Relaxed point defects in KLiMgSiTe4 (I-4)

Each is one defect in a periodic cell, named by the atoms that it adds and removes. Nearby atoms may have rearranged, and its site needn't be the most stable one. Unless it was free, the lattice is the bulk crystal's, which may come from another functional.

One Te vacancy (K6Li6Mg6Si6Te23, charge +2), relaxed in r2SCAN:
47
Lattice="-7.4491 0 9.4496 -7.4491 0 -9.4496 -3.7245 -11.1736 -4.7248" pbc="T T T"
K -10.923 -10.916 -13.821
Te -9.56 -5.168 -10.918
Te -12.609 -9.709 -10.816
Si -11.106 -11.171 -9.42
K -7.421 -7.422 -9.265
Te -9.676 -2.22 -8.078
Te -9.63 -9.71 -8.019
Mg -11.028 -7.481 -7.085
Li -7.449 -3.678 -7.009
Li -7.442 -11.145 -6.831
Te -13.456 -8.886 -6.307
Te -5.877 -1.393 -6.167
Te -8.912 -5.982 -6.062
Te -5.887 -8.924 -6.021
Si -14.578 -6.998 -5.287
K -11.213 -11.166 -4.823
Si -7.45 -7.488 -4.673
K -11.135 -3.675 -4.734
K -3.887 -3.953 -4.575
Te -8.924 -9.044 -3.378
Te -13.52 -5.932 -3.399
Te -8.874 -1.475 -3.317
Te -6.119 -5.987 -3.181
Li -11.12 -7.454 -2.593
Li -11.252 -0.162 -2.558
Mg -14.981 -3.557 -2.508
Mg -7.529 -3.732 -2.289
Te -12.696 -9.625 -1.536
Te -9.835 -5.181 -1.505
Te -5.212 -2.307 -1.406
Te -12.791 -2.209 -1.36
Li -4.298 -7.006 -1.343
Si -11.204 -11.109 -0.141
K -7.658 -7.524 -0.141
Si -3.628 -3.722 -0.069
Si -11.255 -3.732 -0.037
Te -5.083 -5.403 1.157
Te -9.618 -2.319 1.24
Te -9.786 -9.763 1.418
Te -12.647 -5.178 1.467
Li -7.353 -3.751 2.102
Mg -11.276 -7.518 2.163
Mg -3.683 -0.018 2.366
Te -9.05 -5.926 3.174
Te -5.969 -1.46 3.278
Mg -10.612 -0.719 3.303
Te -9.129 -1.423 5.811

One Te vacancy (K6Li6Mg6Si6Te23, charge -2), relaxed in r2SCAN:
47
Lattice="-7.4491 0 9.4496 -7.4491 0 -9.4496 -3.7245 -11.1736 -4.7248" pbc="T T T"
Te -12.687 -9.612 -10.877
Te -9.616 -5.188 -10.887
Si -11.107 -11.112 -9.576
Te -9.67 -9.657 -8.09
Te -9.692 -2.221 -8.034
Li -7.367 -3.573 -7.056
Mg -11.158 -7.531 -6.958
Te -5.826 -1.16 -6.41
Te -5.952 -8.881 -6.152
Te -13.376 -9 -6.101
Te -8.94 -5.976 -6.134
K -18.571 -11.074 -4.702
Si -7.442 -7.436 -4.713
K -11.236 -3.837 -4.618
Si -15.084 -7.918 -4.443
Te -8.838 -1.544 -3.529
Te -5.972 -5.856 -3.389
Te -8.891 -8.936 -3.287
Te -13.503 -6.144 -3.255
Mg -14.815 -10.731 -3.124
Li -3.659 -0.031 -2.457
Mg -14.81 -3.808 -2.446
Mg -7.453 -3.707 -2.37
Li -11.073 -0.022 -2.421
Li -11.234 -7.473 -2.3
Te -12.694 -9.77 -1.506
Te -12.64 -2.245 -1.473
Te -9.658 -5.177 -1.411
Te -5.207 -2.265 -1.429
Li -4.401 -6.888 -1.298
K -14.81 -7.467 -0.017
Si -11.138 -3.68 -0.008
Si -3.672 -3.734 -0.029
K -7.397 -0.031 0.043
K -7.64 -7.525 0.223
Te -5.144 -5.4 1.26
Te -12.652 -5.188 1.357
Te -9.702 -2.193 1.434
Te -9.76 -9.751 1.582
Mg -11.151 -7.382 2.378
Li -7.528 -3.868 2.386
Mg -3.715 -0.015 2.413
Te -5.902 -1.531 3.302
Te -8.938 -6.115 3.413
K -11.168 -3.663 4.499
Si -7.45 -0.047 4.717
Te -8.9 -1.612 6.101

One Te vacancy (K6Li6Mg6Si6Te23, charge -1, atomic moments summing to 0.4 μB), relaxed in r2SCAN:
47
Lattice="-7.4491 0 9.4496 -7.4491 0 -9.4496 -3.7245 -11.1736 -4.7248" pbc="T T T"
Te -12.693 -9.621 -10.868
Te -9.623 -5.179 -10.883
Si -11.095 -11.099 -9.581
Te -9.676 -9.656 -8.086
Te -9.713 -2.226 -8.033
Li -7.363 -3.566 -7.051
Mg -11.166 -7.531 -6.958
Te -5.798 -1.135 -6.402
Te -5.968 -8.888 -6.152
Te -13.383 -9.014 -6.091
Te -8.941 -5.976 -6.132
K -18.571 -11.053 -4.681
Si -7.448 -7.435 -4.722
K -11.236 -3.834 -4.617
Si -15.071 -7.957 -4.409
Te -8.811 -1.55 -3.561
Te -5.979 -5.866 -3.406
Te -8.896 -8.921 -3.297
Te -13.505 -6.161 -3.257
Mg -14.791 -10.748 -3.03
Li -11.067 -0.03 -2.471
Li -3.671 -0.031 -2.452
Mg -14.804 -3.811 -2.439
Mg -7.439 -3.709 -2.384
Li -11.196 -7.438 -2.308
Te -12.653 -9.717 -1.459
Te -12.647 -2.234 -1.457
Te -9.654 -5.152 -1.409
Te -5.193 -2.277 -1.422
Li -4.403 -6.898 -1.315
K -14.824 -7.435 0.015
Si -11.143 -3.67 -0.015
Si -3.669 -3.733 -0.032
K -7.379 -0.033 0.02
K -7.64 -7.518 0.204
Te -5.143 -5.379 1.243
Te -12.634 -5.169 1.367
Te -9.703 -2.189 1.412
Te -9.797 -9.763 1.496
Mg -11.176 -7.398 2.381
Li -7.541 -3.898 2.411
Mg -3.724 0 2.398
Te -5.926 -1.515 3.306
Te -8.942 -6.2 3.471
K -11.166 -3.686 4.488
Si -7.473 -0.065 4.7
Te -8.904 -1.612 6.075

One Si vacancy (K6Li6Mg6Si5Te24, charge -4), relaxed in r2SCAN:
47
Lattice="-7.4491 0 9.4496 -7.4491 0 -9.4496 -3.7245 -11.1736 -4.7248" pbc="T T T"
K -11.151 -11.16 -13.791
Te -12.824 -9.843 -10.946
Te -9.664 -5.234 -10.837
K -7.492 -7.5 -9.285
Te -9.794 -9.549 -8.053
Te -9.821 -2.204 -8.016
Li -7.676 -10.971 -7.184
Mg -10.913 -7.41 -6.999
Li -7.265 -3.428 -6.934
Te -13.404 -8.787 -6.208
Te -5.797 -1.339 -6.167
Te -5.917 -8.877 -6.061
Te -8.799 -5.728 -6.076
Si -14.904 -7.453 -4.715
Si -7.456 -7.369 -4.717
K -3.845 -3.662 -4.75
K -11.137 -3.588 -4.67
Te -9.139 -8.866 -3.557
Te -13.441 -5.87 -3.388
Te -8.876 -1.589 -3.309
Te -16.215 -8.965 -3.226
Te -6.026 -5.955 -3.213
Mg -7.535 -10.968 -2.482
Li -11.325 -7.493 -2.398
Mg -7.674 -3.751 -2.391
Li -10.985 -0.178 -2.433
Mg -14.922 -3.731 -2.276
Li -3.898 -7.699 -2.187
Te -5.224 -2.378 -1.48
Te -12.713 -9.754 -1.359
Te -9.771 -5.423 -1.338
Te -12.697 -2.299 -1.32
K -7.456 -0.011 -0.518
K -7.342 -7.575 -0.071
Si -11.133 -3.8 0.001
Si -3.721 -3.741 -0.006
Te -9.48 -2.339 1.226
Te -9.698 -9.725 1.429
Te -5.133 -5.296 1.396
Te -12.618 -5.222 1.452
Mg -11.161 -7.467 2.343
Mg -11.078 -0.238 2.3
Li -7.357 -3.83 2.355
Te -5.973 -1.423 3.257
Te -9.005 -5.978 3.39
Si -7.446 -0.024 4.732
Te -8.91 -1.508 6.144

One Si vacancy (K6Li6Mg6Si5Te24, charge -3, atomic moments summing to 0.6 μB), relaxed in r2SCAN:
47
Lattice="-7.4491 0 9.4496 -7.4491 0 -9.4496 -3.7245 -11.1736 -4.7248" pbc="T T T"
K -11.154 -11.158 -13.783
Te -9.682 -5.226 -10.851
Te -12.82 -9.863 -10.783
K -7.456 -7.454 -9.336
Te -9.724 -9.587 -8.112
Te -9.805 -2.223 -8.024
Li -7.601 -11.051 -7.23
Mg -10.977 -7.45 -7.099
Li -7.324 -3.44 -6.888
Te -13.414 -8.801 -6.213
Te -5.908 -8.916 -6.064
Te -8.834 -5.824 -6.1
Te -5.806 -1.341 -6.051
Si -14.896 -7.443 -4.717
Si -7.452 -7.421 -4.731
K -11.16 -3.653 -4.717
K -3.82 -3.709 -4.723
Te -9.07 -8.942 -3.53
Te -13.437 -5.889 -3.362
Te -8.923 -1.555 -3.409
Te -16.236 -8.947 -3.235
Te -6.039 -6.004 -3.217
Mg -7.611 -3.713 -2.478
Li -11.031 -0.12 -2.469
Mg -7.515 -11.047 -2.39
Li -11.249 -7.476 -2.403
Mg -14.924 -3.724 -2.294
Li -3.836 -7.715 -2.108
Te -5.22 -2.355 -1.492
Te -12.687 -9.725 -1.355
Te -9.738 -5.314 -1.379
Te -12.71 -2.266 -1.323
K -7.457 -0.008 -0.514
K -7.398 -7.526 -0.053
Si -11.146 -3.756 -0.004
Si -3.731 -3.738 -0.019
Te -9.544 -2.263 1.24
Te -9.702 -9.717 1.436
Te -5.148 -5.279 1.382
Te -12.61 -5.193 1.455
Li -7.406 -3.797 2.341
Mg -11.169 -7.464 2.355
Mg -11.1 -0.162 2.381
Te -5.984 -1.447 3.286
Te -8.992 -5.979 3.375
Si -7.446 -0.016 4.739
Te -8.921 -1.504 6.132

One interstitial Te atom (K6Li6Mg6Si6Te25, charge -2), loosely relaxed in r2SCAN:
49
Lattice="-7.4491 0 9.4496 -7.4491 0 -9.4496 -3.7245 -11.1736 -4.7248" pbc="T T T"
Te -12.524 -9.734 -11.072
Si -11.016 -11.119 -9.566
Te -9.537 -9.524 -8.286
Te -9.859 -2.202 -8.197
Mg -11.034 -7.358 -7.351
Li -15.045 -10.765 -6.585
Li -6.824 -4.107 -6.634
Te -13.132 -8.811 -6.226
Te -8.831 -6.018 -6.208
Te -5.748 -1.444 -6.088
Te -5.92 -9.09 -5.982
K -11.148 -3.749 -5.116
Si -14.644 -7.39 -4.804
Si -7.424 -7.501 -4.729
Te -16.243 -9.026 -3.676
Te -8.931 -1.311 -3.528
Te -8.932 -8.947 -3.34
Te -13.307 -5.948 -3.277
Te -6.118 -5.894 -3.318
Li -3.661 -7.451 -2.566
Mg -7.746 -3.661 -2.453
Mg -14.632 -3.519 -2.501
Mg -7.435 -11.152 -2.423
Mg -14.841 -11.086 -2.381
Li -3.771 -0.014 -2.409
Li -11.088 -7.409 -2.334
Te -12.123 -2.096 -2.332
Te -2.298 -5.213 -1.566
Te -5.345 -2.31 -1.575
Te -12.667 -9.598 -1.403
Te -9.819 -5.171 -1.286
K -7.369 -7.449 -0.199
Si -3.787 -3.74 -0.183
Si -11.58 -3.571 -0.198
K -14.704 -0.273 -0.182
Si -11.155 -11.135 -0.109
K -7.414 -0.002 -0.09
K -14.506 -7.055 0.216
Te -14.13 -3.586 0.169
Te -9.908 -2.071 1.092
Te -9.595 -9.639 1.183
Te -5.223 -5.203 1.282
Li -7.727 -3.723 2.041
Te -11.982 -5.367 2.063
Mg -10.989 -7.751 2.64
Te -6.07 -1.429 3.095
Te -8.825 -6.031 3.338
K -11.037 -3.749 4.891
Te -8.86 -1.407 6.083

One interstitial K atom (K7Li6Mg6Si6Te24, charge +1), loosely relaxed in r2SCAN:
49
Lattice="-7.4491 0 9.4496 -7.4491 0 -9.4496 -3.7245 -11.1736 -4.7248" pbc="T T T"
Te -12.66 -9.696 -10.757
Si -11.082 -11.124 -9.454
Li -6.746 -2.674 -8.457
Te -9.565 -2.295 -8.063
Te -9.688 -9.638 -8.015
Li -14.975 -11.156 -7.156
Mg -11.402 -7.586 -7.217
Li -7.452 -11.09 -7.052
Te -6.199 -8.621 -6.263
Te -5.758 -1.263 -6.173
Te -13.573 -8.956 -6.131
K -7.622 -4.001 -5.712
Te -9.724 -6.436 -5.332
K -3.975 -10.841 -4.913
Si -15.005 -7.389 -4.775
K -11.108 -11.001 -4.713
K -3.736 -3.688 -4.659
Si -7.628 -7.556 -4.484
K -11.363 -3.618 -4.52
Te -16.474 -8.866 -3.385
Te -8.813 -1.528 -3.385
Te -13.552 -5.942 -3.327
Te -6.13 -5.912 -3.251
Te -8.729 -9.199 -2.98
Li -11.029 -7.377 -2.845
Mg -14.794 -10.959 -2.505
Mg -14.999 -3.672 -2.519
Li -3.812 -7.395 -2.336
Mg -7.453 -3.658 -2.017
Te -12.599 -9.559 -1.477
Te -2.28 -5.153 -1.465
Te -9.772 -5.094 -1.414
Te -12.819 -2.177 -1.343
Te -5.187 -2.188 -1.31
K -14.924 -7.403 -0.152
Si -11.214 -11.08 -0.028
K -7.544 -7.408 0.031
Si -3.698 -3.719 0.011
Si -11.211 -3.635 0
Te -9.711 -2.118 1.312
Te -9.808 -9.616 1.445
Te -5.201 -5.169 1.402
Te -12.702 -5.127 1.371
Li -7.491 -3.644 2.342
Mg -11.231 -7.344 2.351
Mg -3.56 -0.208 2.575
Te -8.991 -5.889 3.256
Te -5.998 -1.459 3.381
Te -8.986 -1.385 6.079

One interstitial Mg atom (K6Li6Mg7Si6Te24, charge +2), relaxed in r2SCAN:
49
Lattice="-7.4491 0 9.4496 -7.4491 0 -9.4496 -3.7245 -11.1736 -4.7248" pbc="T T T"
Te -9.706 -5.216 -10.962
Te -12.952 -9.81 -10.689
Mg -14.891 -11.171 -8.917
Te -9.699 -9.654 -8.176
Te -9.691 -2.309 -8.115
Li -7.411 -11.167 -7.197
Mg -11.156 -7.444 -7.179
Li -7.425 -3.766 -7.135
Te -13.448 -8.903 -6.282
Te -8.874 -6.033 -6.283
Te -6.057 -1.436 -6.203
Te -5.9 -8.941 -6.147
K -11.104 -11.026 -4.828
Si -14.899 -7.473 -4.793
Si -7.411 -7.435 -4.811
K -11.061 -3.924 -4.729
Si -7.481 -0.015 -4.724
Te -16.311 -9.125 -3.489
Te -8.877 -8.874 -3.366
Te -13.442 -6.028 -3.356
Te -5.951 -5.957 -3.409
Te -8.923 -1.469 -3.247
Li -3.737 -7.51 -2.444
Li -11.155 -7.396 -2.359
Mg -14.912 -3.779 -2.443
Mg -7.384 -3.777 -2.343
Mg -14.9 -11.157 -2.073
Te -12.614 -2.288 -1.573
Te -12.555 -9.727 -1.468
Te -9.647 -5.156 -1.429
Te -5.212 -2.224 -1.406
Li -11.071 -0.077 -0.607
K -14.832 -7.412 -0.081
Si -3.719 -3.768 -0.081
Si -11.149 -3.683 -0.069
Si -11.116 -11.156 -0.005
K -7.512 -7.307 0.037
Te -12.602 -5.157 1.341
Te -9.746 -2.042 1.265
Te -5.178 -5.207 1.363
Te -9.682 -9.703 1.479
Mg -3.694 -0.009 1.831
Mg -11.173 -7.362 2.397
Li -7.397 -3.668 2.359
Te -8.951 -5.945 3.34
Te -5.643 -1.359 3.477
K -11.226 -3.692 4.647
Te -8.883 -1.538 5.988
K -7.456 -0.148 9.316

One interstitial Si atom (K6Li6Mg6Si7Te24, charge +4), relaxed in r2SCAN:
49
Lattice="-7.4491 0 9.4496 -7.4491 0 -9.4496 -3.7245 -11.1736 -4.7248" pbc="T T T"
Si -9.991 -9.808 -10.996
Te -12.558 -9.738 -10.914
Te -9.638 -5.16 -10.768
Te -9.716 -9.588 -8.378
Te -9.713 -2.184 -8.121
Li -7.696 -4.03 -7.635
Mg -11.188 -7.243 -7.08
Te -5.995 -1.197 -6.282
Te -6.016 -8.882 -6.218
Te -13.446 -8.793 -6.18
Te -8.972 -5.94 -6.034
Si -7.427 -7.445 -4.74
Si -14.83 -7.337 -4.672
K -11.228 -3.65 -4.733
K -11.341 -11.104 -4.572
K -4.018 -3.632 -4.591
Si -7.677 -0.198 -4.551
Te -15.856 -9.471 -3.489
Te -8.908 -8.944 -3.379
Li -3.279 -6.643 -3.411
Te -5.982 -6.112 -3.169
Te -13.496 -5.865 -3.224
Te -8.969 -1.609 -3.068
Li -11.108 -7.323 -2.579
Mg -15.029 -3.599 -2.428
Li -3.676 -0.004 -2.239
Mg -7.427 -3.901 -2.078
Li -11.229 -0.073 -2.107
Te -5.275 -2.209 -1.377
Te -12.492 -9.472 -1.33
Te -9.768 -5.233 -1.284
Te -12.746 -2.302 -1.318
Si -11.064 -11.062 -0.024
K -7.454 -7.496 -0.043
Si -3.772 -3.695 -0.007
K -14.703 -7.253 0.127
Si -11.244 -3.742 0.097
Te -5.274 -5.157 1.377
Te -9.613 -2.347 1.396
Te -9.598 -9.738 1.489
Te -12.594 -5.104 1.703
Mg -4.069 -0.212 1.909
Mg -11.201 -7.541 2.201
Li -7.583 -3.872 2.591
Mg -10.452 -0.452 3.196
Te -6.078 -1.511 3.282
Te -9.234 -6.074 3.689
K -11.246 -11.138 4.472
Te -9.057 -1.372 5.862

One interstitial Si atom (K6Li6Mg6Si7Te24, charge +3, atomic moments summing to 0.6 μB), relaxed in r2SCAN:
49
Lattice="-7.4491 0 9.4496 -7.4491 0 -9.4496 -3.7245 -11.1736 -4.7248" pbc="T T T"
Si -9.937 -9.613 -10.996
Te -12.649 -9.744 -10.795
Te -9.654 -5.178 -10.787
K -7.334 -7.315 -9.301
Te -9.752 -9.627 -8.105
Te -9.731 -2.194 -8.141
Li -7.685 -3.976 -7.551
Mg -11.149 -7.257 -7.1
Li -7.436 -11.163 -6.933
Te -13.389 -8.777 -6.275
Te -5.995 -8.876 -6.192
Te -5.987 -1.054 -6.242
Te -8.965 -5.921 -6.01
Si -14.829 -7.438 -4.721
Si -7.428 -7.444 -4.721
K -11.267 -3.686 -4.712
K -4.033 -3.629 -4.674
K -11.29 -11.127 -4.634
Si -7.654 -0.107 -4.474
Te -15.825 -9.575 -3.683
Te -8.897 -8.969 -3.384
Li -3.295 -6.728 -3.41
Te -5.99 -6.077 -3.183
Te -13.526 -5.949 -3.233
Te -8.996 -1.616 -3.112
Li -11.099 -7.339 -2.593
Mg -15.032 -3.642 -2.451
Mg -7.463 -3.872 -2.142
Li -11.215 -0.037 -2.048
Te -5.279 -2.241 -1.439
Te -12.506 -9.48 -1.331
Te -9.775 -5.241 -1.301
Te -12.754 -2.315 -1.349
Si -11.078 -11.078 -0.027
K -7.472 -7.475 -0.046
Si -3.787 -3.697 -0.036
Si -11.247 -3.743 0.077
Te -5.26 -5.171 1.361
Te -9.616 -2.354 1.395
Te -9.611 -9.744 1.483
Te -12.618 -5.126 1.647
Mg -11.196 -7.532 2.205
Mg -3.855 -0.095 2.182
Li -7.551 -3.873 2.569
Mg -10.516 -0.404 3.117
Te -6.032 -1.469 3.267
Te -9.221 -6.095 3.683
K -11.272 -11.171 4.486
Te -9.059 -1.393 5.859

Te in place of one K atom (K5Li6Mg6Si6Te25, charge +1), relaxed in r2SCAN:
48
Lattice="-7.4491 0 9.4496 -7.4491 0 -9.4496 -3.7245 -11.1736 -4.7248" pbc="T T T"
Te -9.663 -5.172 -10.966
Te -12.694 -9.6 -10.623
Si -11.196 -11.162 -9.358
Te -9.578 -2.048 -8.218
Te -9.674 -9.696 -7.993
Mg -11.086 -7.445 -7.117
Li -7.323 -3.729 -6.981
Li -14.953 -11.115 -6.948
Te -13.352 -8.822 -6.183
Te -8.763 -6.118 -6.137
Te -5.968 -1.461 -5.981
Te -5.843 -9.09 -5.869
Si -14.904 -7.454 -4.769
K -3.846 -3.869 -4.791
K -11.126 -3.864 -4.688
Si -7.415 -7.518 -4.535
Te -16.445 -9.076 -3.608
Te -13.502 -5.977 -3.282
Te -8.981 -1.498 -3.293
Te -8.977 -8.929 -3.21
Te -6.018 -5.991 -3.132
Mg -14.964 -3.666 -2.531
Li -3.624 -0.073 -2.528
Mg -14.99 -11.172 -2.354
Li -3.678 -7.564 -2.412
Mg -7.496 -3.693 -2.362
Li -11.228 -7.409 -2.297
Mg -7.412 -11.016 -2.196
Te -12.665 -9.716 -1.525
Te -5.228 -2.213 -1.48
Te -9.829 -5.084 -1.428
Te -12.922 -2.194 -1.154
Si -3.667 -3.656 -0.188
Te -0.387 -0.342 -0.161
K -14.93 -7.482 -0.145
K -7.477 0 0.012
Si -11.277 -3.735 0.124
K -7.481 -7.288 0.166
Te -9.766 -9.743 1.36
Te -12.687 -5.337 1.458
Te -4.927 -5.017 1.498
Te -9.797 -2.237 1.455
Mg -11.118 -7.533 2.446
Li -7.451 -3.648 2.419
Te -8.925 -5.962 3.285
Te -5.844 -1.472 3.301
Si -7.452 -0.021 4.595
Te -9.004 -1.632 5.692

Te in place of one K atom (K5Li6Mg6Si6Te25, charge +3), relaxed in r2SCAN:
48
Lattice="-7.4491 0 9.4496 -7.4491 0 -9.4496 -3.7245 -11.1736 -4.7248" pbc="T T T"
Te -12.563 -9.789 -11.196
Te -9.615 -5.146 -10.96
Te -7.47 -0.046 -8.748
Te -9.696 -9.705 -8.222
Te -9.693 -2.19 -8.124
Mg -11.121 -7.499 -7.172
Li -7.514 -3.94 -7.074
Li -7.397 -11.124 -7.023
Te -6.047 -1.385 -6.467
Te -13.389 -8.895 -6.29
Te -8.755 -6.311 -6.188
Te -5.693 -9.105 -5.728
Si -14.893 -7.434 -4.925
K -11.11 -4.002 -4.843
K -3.755 -3.713 -4.754
Si -7.458 -0.018 -4.819
K -11.182 -11.122 -4.7
Si -7.369 -7.564 -4.502
Te -8.984 -1.532 -3.562
Te -16.365 -9.019 -3.479
Te -13.537 -6.054 -3.314
Te -6.053 -5.887 -3.186
Te -8.946 -8.951 -3.144
Li -3.669 -7.274 -2.509
Mg -14.909 -3.639 -2.497
Mg -14.72 -11.111 -2.411
Li -11.222 -0.032 -2.357
Li -11.199 -7.4 -2.292
Mg -7.543 -3.641 -2.33
Te -9.932 -4.951 -1.516
Te -5.246 -2.203 -1.493
Te -12.59 -9.662 -1.38
Te -12.932 -2.075 -1.056
Si -3.698 -3.694 -0.208
K -14.872 -7.417 -0.078
K -7.549 -7.254 -0.03
Si -11.286 -3.655 0.159
Te -9.669 -9.681 1.388
Te -4.999 -5.117 1.396
Te -12.666 -5.272 1.497
Te -9.688 -2.243 1.473
Li -7.391 -3.714 2.349
Mg -11.124 -7.51 2.378
Mg -3.894 -0.085 2.416
Te -8.955 -5.938 3.237
Te -5.958 -1.588 3.502
Si -7.443 0.001 4.775
Te -8.979 -1.446 6.108

Te in place of one K atom (K5Li6Mg6Si6Te25, charge -1), relaxed in r2SCAN:
48
Lattice="-7.4491 0 9.4496 -7.4491 0 -9.4496 -3.7245 -11.1736 -4.7248" pbc="T T T"
Te -9.689 -5.227 -10.933
Te -12.651 -9.556 -10.419
Si -11.114 -11.17 -9.291
Te -9.554 -9.795 -7.873
Te -9.603 -2.519 -7.905
Mg -11.125 -7.566 -7.105
Li -7.281 -3.833 -7.073
Li -14.962 -11.159 -6.987
Te -5.961 -8.659 -6.284
Te -13.369 -8.931 -6.055
Te -9.005 -5.963 -6.063
Te -6.003 -1.426 -6.089
K -11.067 -11.164 -4.662
Si -14.904 -7.48 -4.698
Si -7.476 -7.363 -4.682
K -11.227 -3.674 -4.604
Te -16.486 -9.069 -3.572
Te -5.964 -5.934 -3.286
Te -8.877 -8.819 -3.222
Te -13.493 -5.98 -3.241
Te -8.866 -1.513 -3.21
Mg -7.162 -10.95 -2.528
Li -3.716 -7.6 -2.389
Li -11.201 -7.412 -2.375
Mg -14.913 -3.67 -2.329
Mg -7.415 -3.735 -2.296
Li -3.429 -0.293 -2.269
Te -12.671 -9.726 -1.527
Te -9.752 -5.117 -1.481
Te -5.179 -2.339 -1.311
Te -12.843 -2.15 -1.191
K -14.923 -7.502 -0.075
Te -1.835 -0.04 -0.053
K -7.551 -7.34 0.05
Si -3.691 -3.848 0.03
Si -11.223 -3.675 -0.032
Te -9.737 -9.711 1.325
Te -12.568 -5.308 1.342
Te -9.729 -2.233 1.381
Te -5.139 -5.3 1.462
Mg -11.252 -0.013 2.263
Mg -11.005 -7.443 2.381
Li -7.373 -3.572 2.498
Te -5.719 -1.32 3.147
Te -8.84 -5.949 3.301
Si -7.367 -0.006 4.529
K -11.246 -3.787 4.575
Te -8.828 -1.703 5.643

Te in place of one K atom (K5Li6Mg6Si6Te25, charge -3), relaxed in r2SCAN:
48
Lattice="-7.4491 0 9.4496 -7.4491 0 -9.4496 -3.7245 -11.1736 -4.7248" pbc="T T T"
Te -12.973 -9.715 -10.22
Te -9.625 -9.659 -8.099
Te -9.602 -2.448 -8.14
Li -6.861 -3.251 -8.011
Mg -11.134 -7.451 -7.189
Te -6.539 -8.509 -6.926
Te -13.333 -8.86 -6.214
Te -5.944 -1.373 -6.096
Te -9.217 -5.815 -5.979
Li -16.881 -10.805 -5.416
Si -7.606 -7.399 -4.943
Si -14.728 -7.447 -4.73
K -11.193 -3.373 -4.678
Si -7.461 -0.006 -4.576
Te -4.432 -10.197 -4.479
Te -8.794 -9.048 -3.458
Te -5.969 -6.135 -3.467
Te -13.336 -5.825 -3.399
Te -16.047 -9.052 -3.313
Te -8.75 -1.608 -3.163
Mg -6.756 -10.951 -2.923
Li -4.017 -8.21 -2.643
Li -11.066 -7.437 -2.521
Mg -7.247 -3.809 -2.467
Mg -15.005 -3.798 -2.343
Te -2.399 -5.291 -1.637
Te -9.691 -5.073 -1.57
Li -2.439 -0.109 -1.562
Te -5.079 -2.249 -1.508
Te -12.558 -9.705 -1.392
Te -12.962 -2.39 -1.005
K -14.9 -7.305 -0.407
K -7.413 -0.02 -0.15
Si -3.72 -3.794 -0.096
K -7.696 -7.327 0.057
Si -11.155 -3.817 0.078
Te -5.242 -5.255 1.268
Te -9.594 -9.801 1.389
Te -12.417 -5.472 1.438
Te -9.643 -2.274 1.386
Li -7.403 -3.701 2.509
Mg -11.022 -0.092 2.55
Mg -11.25 -8.148 3.034
Te -5.825 -1.336 3.019
Te -9.039 -6.195 3.417
K -11.249 -3.797 4.596
Si -7.263 -0.051 4.609
Te -8.809 -1.645 5.822

Te in place of one K atom (K5Li6Mg6Si6Te25, charge +2, atomic moments summing to 0.6 μB), loosely relaxed in r2SCAN:
48
Lattice="-7.4491 0 9.4496 -7.4491 0 -9.4496 -3.7245 -11.1736 -4.7248" pbc="T T T"
Te -9.704 -5.208 -10.966
Te -12.743 -9.646 -10.714
Si -11.199 -11.165 -9.461
Te -9.517 -2.039 -8.305
Te -9.714 -9.666 -8.099
Mg -11.11 -7.429 -7.159
Li -7.427 -3.697 -6.965
Te -13.375 -8.837 -6.261
Te -5.986 -1.41 -6.156
Te -8.786 -6.152 -6.125
Te -5.924 -9.001 -5.976
K -11.211 -11.134 -4.763
Si -14.905 -7.466 -4.829
K -11.108 -3.904 -4.692
K -3.888 -3.775 -4.749
Si -7.459 -7.527 -4.497
Te -16.437 -9.074 -3.627
Te -8.918 -1.553 -3.384
Te -13.464 -6.082 -3.298
Te -8.979 -8.984 -3.169
Te -6.018 -6.007 -3.141
Mg -14.918 -3.834 -2.473
Li -3.804 -0.004 -2.466
Mg -14.945 -11.135 -2.355
Li -3.71 -7.579 -2.393
Mg -7.397 -11.146 -2.297
Li -11.191 -7.441 -2.287
Mg -7.483 -3.722 -2.333
Li -11.053 -0.041 -2.288
Te -5.246 -2.224 -1.451
Te -12.638 -9.711 -1.369
Te -9.821 -5.09 -1.383
Te -12.807 -2.254 -1.312
Si -3.643 -3.639 -0.154
K -14.924 -7.437 -0.097
K -7.461 -7.309 0.191
Si -11.245 -3.707 0.153
Te -12.731 -5.243 1.465
Te -4.951 -5.005 1.497
Te -9.755 -2.196 1.474
Te -9.909 -9.878 1.802
Li -7.391 -3.624 2.341
Mg -11.188 -7.354 2.539
Te -8.913 -5.892 3.297
Te -5.853 -1.479 3.473
Si -7.473 -0.049 4.744
Te -8.989 -1.607 6.001
Te -7.673 -0.187 8.832

Te in place of one K atom (K5Li6Mg6Si6Te25, charge -2, atomic moments summing to 0.6 μB), loosely relaxed in r2SCAN:
48
Lattice="-7.4491 0 9.4496 -7.4491 0 -9.4496 -3.7245 -11.1736 -4.7248" pbc="T T T"
Te -12.804 -9.597 -10.347
Te -9.613 -2.228 -8.399
Te -9.613 -9.732 -8.067
Li -6.994 -3.365 -7.917
Mg -11.099 -7.484 -7.218
Te -6.479 -8.77 -6.779
Te -13.327 -8.868 -6.253
Te -9.057 -5.817 -6.222
Te -5.992 -1.392 -6.148
Li -17.034 -10.793 -5.45
Si -7.592 -7.386 -4.957
K -11.161 -3.548 -4.773
Si -14.712 -7.485 -4.739
Si -7.463 -0.018 -4.604
Te -4.553 -9.824 -4.541
Te -8.885 -8.952 -3.477
Te -6.012 -6.073 -3.482
Te -16.06 -9.092 -3.335
Te -13.304 -5.928 -3.349
Te -8.865 -1.565 -3.237
Mg -7.011 -10.932 -2.71
Li -3.855 -7.869 -2.643
Mg -7.35 -3.761 -2.541
Mg -14.944 -3.872 -2.358
Li -11.095 -7.474 -2.345
Te -2.375 -5.303 -1.619
Te -5.149 -2.276 -1.564
Te -9.711 -5.092 -1.545
Te -12.575 -9.753 -1.368
Li -2.39 -0.527 -1.299
Te -13.018 -2.443 -0.892
K -14.931 -7.39 -0.299
K -7.445 -0.039 -0.151
Si -3.753 -3.779 -0.147
K -7.604 -7.301 0.064
Si -11.158 -3.849 0.11
Te -5.172 -5.212 1.336
Te -9.557 -9.771 1.381
Te -9.65 -2.318 1.423
Te -12.424 -5.523 1.473
Li -7.375 -3.704 2.521
Mg -11.045 -0.131 2.538
Mg -11.162 -7.879 2.772
Te -5.754 -1.314 3.057
Te -8.954 -6.114 3.441
K -11.242 -3.757 4.624
Si -7.241 -0.044 4.636
Te -8.729 -1.686 5.851
